Relaxed structures from a DFT study of gaseous TeH(vinyl); name: hydrido(vinyl)tellurium

They can include metastable forms and fragments. An ion may have rearranged or come apart. Learned potentials proposed many of the starting structures.

The neutral form of TeH(vinyl) (2 C, 4 H and 1 Te atoms, singlet), relaxed in ωB97X-D3(BJ):
7
pbc="F F F"
Te 0 -0.889 1.752
H -1.621 -0.796 2.053
C 0.681 0.622 -0.765
C -0.18 -0.228 -0.224
H 0.618 0.885 -1.816
H 1.475 1.084 -0.187
H -0.972 -0.677 -0.813

The cation of TeH(vinyl) (2 C, 4 H and 1 Te atoms, charge +1, doublet), relaxed in ωB97X-D3(BJ):
7
pbc="F F F"
Te 0.35 -0.621 1.744
H -1.022 -1.459 2.132
C 0.521 0.653 -0.887
C -0.287 -0.089 -0.111
H 0.203 0.951 -1.882
H 1.505 0.985 -0.57
H -1.269 -0.42 -0.426

The anion of TeH(vinyl) (2 C, 4 H and 1 Te atoms, charge -1, doublet), relaxed in ωB97X-D3(BJ):
7
pbc="F F F"
Te -1.118 -1.042 1.251
H -2.313 -0.438 2.531
C 1.027 0.518 -0.565
C -0.039 -0.282 -0.582
H 1.448 0.961 -1.471
H 1.525 0.766 0.371
H -0.531 -0.484 -1.536
